Relaxed crystal structures

Ti6GeC4As (P-6m2), relaxed in r2SCAN:
{"group": "P-6m2", "cell": {"a": 3.124, "c": 17.37}, "sites": [["As", "1a", 0, 0, 0], ["Ge", "1b", 0, 0, 0.5], ["Ti", "2g", 0, 0, 0.2449], ["Ti", "2h", "1/3", "2/3", 0.1092], ["Ti", "2i", "2/3", "1/3", 0.3804], ["C", "2i", "2/3", "1/3", 0.1718], ["C", "2h", "1/3", "2/3", 0.3187]]}
